Relaxed crystal structures

Ni2Mo3N6 (P63/mcm), relaxed in r2SCAN:
{"group": "P6_3/mcm", "cell": {"a": 4.962, "c": 10.258}, "sites": [["Ni", "4d", "1/3", "2/3", 0], ["Mo", "2a", 0, 0, 0.25], ["Mo", "4c", "1/3", "2/3", 0.25], ["N", "12k", 0.3393, 0, 0.1278]]}

Ni3Mo5N8 (P63/mmc), relaxed in r2SCAN:
{"group": "P6_3/mmc", "cell": {"a": 5.746, "c": 10.823}, "sites": [["Ni", "6g", 0.5, 0, 0], ["Mo", "2a", 0, 0, 0], ["Mo", "2b", 0, 0, 0.25], ["Mo", "6h", 0.5019, 0.0038, 0.25], ["N", "4f", "1/3", "2/3", 0.6281], ["N", "12k", 0.165, 0.33, 0.1285]]}

CuMoN2 (P63/mmc), relaxed in r2SCAN:
{"group": "P6_3/mmc", "cell": {"a": 2.895, "c": 10.687}, "sites": [["Cu", "2a", 0, 0, 0], ["Mo", "2b", 0, 0, 0.25], ["N", "4f", "1/3", "2/3", 0.1324]]}

NiMoN2 (Amm2), relaxed in r2SCAN:
{"group": "Amm2", "cell": {"a": 5.258, "b": 2.797, "c": 5.189}, "sites": [["Ni", "2a", 0, 0, 0], ["Mo", "2b", 0.5, 0, 0.1633], ["N", "4c", 0.2604, 0, 0.4865]]}

NiMoN2 (P63/mmc), relaxed in r2SCAN:
{"group": "P6_3/mmc", "cell": {"a": 2.906, "c": 11.962}, "sites": [["Ni", "2a", 0, 0, 0], ["Mo", "2c", "1/3", "2/3", 0.25], ["N", "4e", 0, 0, 0.151]]}
